Relaxed crystal structures

CaScFeH6 (F-43m), relaxed in r2SCAN:
{"group": "F-43m", "cell": {"a": 6.715}, "sites": [["Ca", "4a", 0, 0, 0], ["Sc", "4b", 0.5, 0.5, 0.5], ["Fe", "4c", 0.25, 0.25, 0.25], ["H", "24g", 0.0105, 0.25, 0.25]]}

LiCaOsH6 (I-4m2), relaxed in r2SCAN:
{"group": "I-4m2", "cell": {"a": 4.926, "c": 7.378}, "sites": [["Li", "2a", 0, 0, 0], ["Ca", "2b", 0, 0, 0.5], ["Os", "2c", 0, 0.5, 0.25], ["H", "4f", 0, 0.5, 0.0198], ["H", "8h", 0.2458, 0.7458, 0.25]]}

CaScOsH6 (F-43m), relaxed in r2SCAN:
{"group": "F-43m", "cell": {"a": 6.99}, "sites": [["Ca", "4a", 0, 0, 0], ["Sc", "4b", 0.5, 0.5, 0.5], ["Os", "4c", 0.25, 0.25, 0.25], ["H", "24g", 0.0046, 0.25, 0.25]]}

LiCa2OsH6 (Fm-3m), relaxed in r2SCAN:
{"group": "Fm-3m", "cell": {"a": 7.372}, "sites": [["Os", "4a", 0, 0, 0], ["Li", "4b", 0.5, 0.5, 0.5], ["Ca", "8c", 0.25, 0.25, 0.25], ["H", "24e", 0.2361, 0, 0]]}

CaIrZnH6 (F-43m), relaxed in r2SCAN:
{"group": "F-43m", "cell": {"a": 7.023}, "sites": [["Ca", "4a", 0, 0, 0], ["Zn", "4b", 0.5, 0.5, 0.5], ["Ir", "4c", 0.25, 0.25, 0.25], ["H", "24g", 0.0105, 0.25, 0.25]]}

CaIrZnH6 (F-43m), no spin, relaxed in r2SCAN:
{"group": "F-43m", "cell": {"a": 6.978}, "sites": [["Ca", "4a", 0, 0, 0], ["Zn", "4b", 0.5, 0.5, 0.5], ["Ir", "4c", 0.25, 0.25, 0.25], ["H", "24g", 0.0084, 0.25, 0.25]]}

CaTa2H6 (I4/mmm), relaxed in r2SCAN:
{"group": "I4/mmm", "cell": {"a": 3.36, "c": 14.042}, "sites": [["Ca", "2a", 0, 0, 0], ["Ta", "4e", 0, 0, 0.3191], ["H", "8g", 0, 0.5, 0.1064], ["H", "4d", 0, 0.5, 0.25]]}

CaTa3H6 (P-4m2), relaxed in r2SCAN:
{"group": "P-4m2", "cell": {"a": 3.362, "c": 8.692}, "sites": [["Ca", "1a", 0, 0, 0], ["Ta", "1d", 0, 0, 0.5], ["Ta", "2f", 0.5, 0.5, 0.2947], ["H", "2g", 0, 0.5, 0.1681], ["H", "2g", 0, 0.5, 0.8257], ["H", "2g", 0, 0.5, 0.3959]]}
